Relaxed structures from a DFT study of the reaction Al (adatom) + Si (top layer) → Al (top layer) + Si (adatom) (an adatom's exchange into the top layer) on clean Si0.5Ge0.5(001)-2×1, strained to the lattice of Si (−2.0%)

They can include metastable forms and reference structures, such as a clean host or a free molecule. Learned potentials proposed many of the starting structures, and made any amorphous part.

A slab (AlGe55H32Si57, net moment 1 μB), relaxed in r2SCAN+rVV10 with the first 64 atoms held:
145
Lattice="15.3748 0 0 0 15.3748 0 0 0 22.5" pbc="T T F"
H 1.922 0.803 6.033
H 5.766 0.766 6
H 9.609 0.803 6.033
H 13.453 0.766 6
H 1.922 3.04 6.033
H 9.609 3.04 6.033
H 5.766 3.078 6
H 13.453 3.078 6
H 1.922 4.647 6.033
H 5.766 4.647 6.033
H 9.609 4.61 6
H 13.453 4.61 6
H 1.922 6.884 6.033
H 5.766 6.884 6.033
H 9.609 6.921 6
H 13.453 6.921 6
H 1.922 8.453 6
H 5.766 8.453 6
H 9.609 8.453 6
H 13.453 8.491 6.033
H 13.453 10.728 6.033
H 1.922 10.765 6
H 5.766 10.765 6
H 9.609 10.765 6
H 1.922 12.335 6.033
H 5.766 12.335 6.033
H 9.609 12.297 6
H 13.453 12.335 6.033
H 1.922 14.571 6.033
H 5.766 14.571 6.033
H 9.609 14.609 6
H 13.453 14.571 6.033
Si 1.922 1.922 7.018
Ge 5.766 1.922 7.018
Si 9.609 1.922 7.018
Ge 13.453 1.922 7.018
Si 1.922 5.766 7.018
Si 5.766 5.766 7.018
Ge 9.609 5.766 7.018
Ge 13.453 5.766 7.018
Ge 1.922 9.609 7.018
Ge 5.766 9.609 7.018
Ge 9.609 9.609 7.018
Si 13.453 9.609 7.018
Si 1.922 13.453 7.018
Si 5.766 13.453 7.018
Ge 9.609 13.453 7.018
Si 13.453 13.453 7.018
Si 0 1.922 8.424
Ge 3.844 1.922 8.424
Si 7.687 1.922 8.424
Ge 11.531 1.922 8.424
Ge 0 5.766 8.424
Si 3.844 5.766 8.424
Ge 7.687 5.766 8.424
Ge 11.531 5.766 8.424
Ge 0 9.609 8.424
Si 3.844 9.609 8.424
Si 7.687 9.609 8.424
Si 11.531 9.609 8.424
Ge 0 13.453 8.424
Ge 3.844 13.453 8.424
Si 7.687 13.453 8.424
Si 11.531 13.453 8.424
Si 7.682 0.002 9.788
Si 15.321 0.027 9.814
Ge 7.681 3.82 9.834
Si 11.619 3.85 9.819
Ge 15.338 3.816 9.843
Si 3.892 3.872 9.781
Ge 3.83 7.686 9.826
Si 15.338 7.685 9.825
Ge 3.874 11.5 9.836
Si 7.695 11.53 9.772
Si 11.548 11.536 9.785
Si 15.358 11.533 9.816
Ge 11.568 15.337 9.849
Ge 7.658 7.712 9.857
Ge 11.52 7.718 9.856
Ge 3.829 15.37 9.865
Si 1.852 0.026 11.148
Ge 1.984 3.814 11.145
Ge 9.687 3.842 11.146
Si 1.863 7.714 11.143
Si 1.9 11.507 11.117
Si 9.609 11.552 11.097
Si 9.587 15.359 11.138
Si 9.581 7.733 11.215
Si 13.453 3.828 11.306
Ge 5.742 3.861 11.301
Ge 13.464 7.705 11.32
Ge 5.835 11.499 11.295
Ge 13.46 11.543 11.277
Ge 5.79 15.354 11.292
Si 13.475 15.373 11.304
Ge 5.733 7.687 11.361
Si 1.938 1.894 12.524
Si 9.732 1.889 12.45
Ge 1.907 5.786 12.538
Si 1.899 9.626 12.47
Si 9.603 9.679 12.492
Ge 1.892 13.443 12.49
Si 9.594 13.452 12.469
Ge 9.606 5.786 12.579
Si 13.451 1.919 12.678
Si 13.479 9.631 12.739
Si 13.474 13.474 12.718
Ge 5.689 1.916 12.753
Ge 13.465 5.739 12.785
Ge 5.765 9.612 12.848
Ge 5.753 13.425 12.79
Ge 5.76 5.751 12.851
Ge 7.85 1.912 13.857
Ge 0.05 1.865 14.029
Ge 11.498 2.075 14.044
Si 0.091 9.541 14.002
Si 3.667 9.697 14.037
Ge 11.463 9.703 14.039
Ge 11.436 13.347 13.992
Si 7.798 13.43 14.043
Si 3.699 1.995 14.089
Si 0.079 5.907 14.121
Si 7.834 9.512 14.091
Si 3.724 13.266 14.078
Si 0.036 13.565 14.068
Ge 3.747 5.634 14.223
Ge 11.473 5.613 14.207
Ge 7.794 5.861 14.212
Si 2.784 7.693 14.822
Si 10.55 7.678 14.833
Si 0.936 11.559 14.781
Si 0.948 3.889 14.85
Si 8.769 11.482 14.863
Ge 2.854 15.308 14.88
Ge 10.927 0.017 15.216
Si 8.477 15.361 15.181
Ge 8.609 3.8 15.298
Si 0.557 7.761 15.522
Si 8.35 7.762 15.605
Si 11.092 3.765 15.721
Ge 3.208 11.478 15.666
Ge 11.049 11.541 15.696
Ge 0.474 15.372 15.683
Ge 3.21 3.743 15.756
Al 7.88 1.848 16.672

A slab (AlGe55H32Si57, net moment 1 μB), relaxed in r2SCAN+rVV10 with the first 64 atoms held:
145
Lattice="15.3748 0 0 0 15.3748 0 0 0 25" pbc="T T F"
H 1.922 0.803 6.033
H 5.766 0.766 6
H 9.609 0.803 6.033
H 13.453 0.766 6
H 1.922 3.04 6.033
H 9.609 3.04 6.033
H 5.766 3.078 6
H 13.453 3.078 6
H 1.922 4.647 6.033
H 5.766 4.647 6.033
H 9.609 4.61 6
H 13.453 4.61 6
H 1.922 6.884 6.033
H 5.766 6.884 6.033
H 9.609 6.921 6
H 13.453 6.921 6
H 1.922 8.453 6
H 5.766 8.453 6
H 9.609 8.453 6
H 13.453 8.491 6.033
H 13.453 10.728 6.033
H 1.922 10.765 6
H 5.766 10.765 6
H 9.609 10.765 6
H 1.922 12.335 6.033
H 5.766 12.335 6.033
H 9.609 12.297 6
H 13.453 12.335 6.033
H 1.922 14.571 6.033
H 5.766 14.571 6.033
H 9.609 14.609 6
H 13.453 14.571 6.033
Si 1.922 1.922 7.018
Ge 5.766 1.922 7.018
Si 9.609 1.922 7.018
Ge 13.453 1.922 7.018
Si 1.922 5.766 7.018
Si 5.766 5.766 7.018
Ge 9.609 5.766 7.018
Ge 13.453 5.766 7.018
Ge 1.922 9.609 7.018
Ge 5.766 9.609 7.018
Ge 9.609 9.609 7.018
Si 13.453 9.609 7.018
Si 1.922 13.453 7.018
Si 5.766 13.453 7.018
Ge 9.609 13.453 7.018
Si 13.453 13.453 7.018
Si 0 1.922 8.424
Ge 3.844 1.922 8.424
Si 7.687 1.922 8.424
Ge 11.531 1.922 8.424
Ge 0 5.766 8.424
Si 3.844 5.766 8.424
Ge 7.687 5.766 8.424
Ge 11.531 5.766 8.424
Ge 0 9.609 8.424
Si 3.844 9.609 8.424
Si 7.687 9.609 8.424
Si 11.531 9.609 8.424
Ge 0 13.453 8.424
Ge 3.844 13.453 8.424
Si 7.687 13.453 8.424
Si 11.531 13.453 8.424
Si 7.67 -0.001 9.795
Si 15.314 0.028 9.816
Ge 7.671 3.817 9.834
Si 11.594 3.849 9.836
Ge 15.325 3.815 9.844
Si 3.89 3.868 9.788
Ge 3.827 7.685 9.814
Ge 7.675 7.715 9.849
Ge 11.552 7.712 9.837
Si 15.347 7.685 9.824
Ge 3.878 11.506 9.831
Si 7.702 11.529 9.768
Si 11.567 11.536 9.773
Si 15.368 11.534 9.815
Ge 11.541 15.342 9.864
Ge 3.833 15.371 9.876
Si 1.845 0.025 11.149
Ge 1.973 3.811 11.143
Si 1.872 7.713 11.142
Si 1.909 11.512 11.118
Si 9.631 11.549 11.07
Ge 9.653 3.814 11.179
Si 9.619 7.727 11.175
Si 9.557 15.344 11.169
Si 13.46 0.001 11.303
Ge 5.747 3.835 11.316
Si 13.437 3.827 11.313
Ge 5.735 7.694 11.326
Ge 13.48 7.708 11.323
Ge 5.834 11.538 11.284
Ge 13.472 11.547 11.273
Ge 5.79 15.36 11.323
Si 9.717 9.664 12.425
Si 1.918 1.894 12.523
Si 9.597 1.87 12.523
Ge 1.909 5.784 12.534
Si 1.915 9.627 12.464
Ge 1.898 13.444 12.499
Si 9.565 13.41 12.477
Ge 9.639 5.807 12.555
Si 13.433 1.917 12.688
Si 13.494 9.639 12.736
Si 13.473 13.477 12.713
Ge 5.716 1.915 12.817
Ge 13.478 5.74 12.791
Ge 5.73 5.766 12.81
Ge 5.743 9.625 12.787
Ge 5.793 13.431 12.831
Si 7.889 9.658 13.854
Ge 0.035 1.869 14.039
Si 0.108 9.549 13.993
Si 3.682 9.704 14.036
Ge 11.491 9.732 14.034
Ge 11.443 13.283 13.992
Ge 7.786 1.762 14.117
Si 3.681 1.992 14.082
Ge 11.464 2.038 14.064
Si 0.089 5.913 14.124
Si 3.739 13.273 14.081
Si 7.846 13.51 14.087
Si 0.031 13.57 14.073
Ge 3.745 5.628 14.223
Ge 11.457 5.692 14.172
Ge 7.754 5.823 14.176
Si 2.796 7.697 14.812
Si 0.942 11.569 14.782
Si 0.947 3.892 14.851
Ge 2.846 15.305 14.885
Ge 10.538 15.335 14.864
Ge 8.78 3.792 15.012
Si 8.558 11.535 15.127
Si 8.528 7.826 15.218
Si 10.911 7.759 15.214
Si 0.573 7.772 15.517
Si 8.26 15.286 15.61
Ge 0.466 -0.001 15.688
Si 11.079 3.821 15.662
Ge 3.218 11.485 15.663
Ge 11.038 11.509 15.728
Ge 3.205 3.734 15.757
Al 7.852 9.741 16.601

A slab (AlGe55H32Si57, net moment 1 μB), relaxed in r2SCAN+rVV10 with the first 64 atoms held:
145
Lattice="15.3748 0 0 0 15.3748 0 0 0 25" pbc="T T F"
H 1.922 0.803 6.033
H 5.766 0.766 6
H 9.609 0.803 6.033
H 13.453 0.766 6
H 1.922 3.04 6.033
H 9.609 3.04 6.033
H 5.766 3.078 6
H 13.453 3.078 6
H 1.922 4.647 6.033
H 5.766 4.647 6.033
H 9.609 4.61 6
H 13.453 4.61 6
H 1.922 6.884 6.033
H 5.766 6.884 6.033
H 9.609 6.921 6
H 13.453 6.921 6
H 1.922 8.453 6
H 5.766 8.453 6
H 9.609 8.453 6
H 13.453 8.491 6.033
H 13.453 10.728 6.033
H 1.922 10.765 6
H 5.766 10.765 6
H 9.609 10.765 6
H 1.922 12.335 6.033
H 5.766 12.335 6.033
H 9.609 12.297 6
H 13.453 12.335 6.033
H 1.922 14.571 6.033
H 5.766 14.571 6.033
H 9.609 14.609 6
H 13.453 14.571 6.033
Si 1.922 1.922 7.018
Ge 5.766 1.922 7.018
Si 9.609 1.922 7.018
Ge 13.453 1.922 7.018
Si 1.922 5.766 7.018
Si 5.766 5.766 7.018
Ge 9.609 5.766 7.018
Ge 13.453 5.766 7.018
Ge 1.922 9.609 7.018
Ge 5.766 9.609 7.018
Ge 9.609 9.609 7.018
Si 13.453 9.609 7.018
Si 1.922 13.453 7.018
Si 5.766 13.453 7.018
Ge 9.609 13.453 7.018
Si 13.453 13.453 7.018
Si 0 1.922 8.424
Ge 3.844 1.922 8.424
Si 7.687 1.922 8.424
Ge 11.531 1.922 8.424
Ge 0 5.766 8.424
Si 3.844 5.766 8.424
Ge 7.687 5.766 8.424
Ge 11.531 5.766 8.424
Ge 0 9.609 8.424
Si 3.844 9.609 8.424
Si 7.687 9.609 8.424
Si 11.531 9.609 8.424
Ge 0 13.453 8.424
Ge 3.844 13.453 8.424
Si 7.687 13.453 8.424
Si 11.531 13.453 8.424
Si 15.319 0.028 9.813
Ge 15.339 3.811 9.836
Si 3.893 3.864 9.782
Si 11.594 3.854 9.843
Ge 3.827 7.683 9.81
Ge 11.534 7.713 9.846
Si 15.349 7.683 9.817
Ge 3.865 11.51 9.82
Si 7.704 11.527 9.774
Si 11.554 11.532 9.78
Si 15.37 11.535 9.808
Si 7.667 15.373 9.794
Ge 7.69 3.828 9.852
Ge 7.667 7.714 9.854
Ge 11.543 15.343 9.862
Ge 3.836 15.37 9.876
Si 1.848 0.025 11.148
Ge 1.981 3.808 11.141
Si 1.872 7.717 11.135
Si 1.905 11.513 11.117
Si 9.625 11.547 11.101
Ge 9.674 3.863 11.229
Si 9.603 7.754 11.2
Si 9.557 15.354 11.16
Ge 5.743 3.821 11.306
Si 13.454 3.802 11.293
Ge 5.726 7.677 11.329
Ge 13.478 7.699 11.305
Ge 5.816 11.549 11.26
Ge 13.474 11.553 11.255
Ge 5.79 15.346 11.326
Si 13.466 15.371 11.295
Si 1.92 1.892 12.525
Si 9.594 1.878 12.522
Ge 1.914 5.787 12.521
Si 1.907 9.627 12.462
Si 9.653 9.666 12.498
Ge 1.9 13.445 12.496
Si 9.557 13.428 12.483
Si 13.438 1.904 12.686
Ge 13.52 5.713 12.747
Ge 9.59 5.883 12.661
Ge 5.699 9.639 12.74
Si 13.518 9.637 12.695
Si 13.481 13.477 12.703
Ge 5.713 1.903 12.811
Ge 5.728 5.733 12.801
Ge 5.801 13.419 12.838
Si 7.773 9.71 13.885
Ge 0.035 1.854 14.042
Si 0.103 9.541 13.988
Si 3.673 9.706 14.029
Ge 11.536 9.717 14.011
Ge 11.458 13.261 13.979
Ge 7.777 1.724 14.115
Si 3.683 1.986 14.084
Ge 11.462 1.989 14.052
Si 0.104 5.903 14.108
Si 3.74 13.265 14.079
Si 7.852 13.484 14.107
Si 0.034 13.561 14.065
Ge 3.742 5.625 14.209
Ge 11.575 5.585 14.207
Ge 7.665 5.823 14.263
Si 0.95 3.877 14.844
Si 2.798 7.695 14.801
Si 0.94 11.559 14.777
Si 10.833 7.67 14.892
Ge 2.85 15.297 14.884
Ge 10.531 15.295 14.872
Ge 8.724 3.775 14.961
Si 8.589 11.53 15.168
Al 8.447 7.836 15.415
Si 0.57 7.761 15.509
Si 8.252 15.267 15.622
Si 11.023 3.746 15.658
Ge 3.216 11.478 15.665
Ge 11.048 11.494 15.709
Ge 0.468 15.359 15.687
Ge 3.205 3.736 15.75
Si 7.468 9.869 16.324
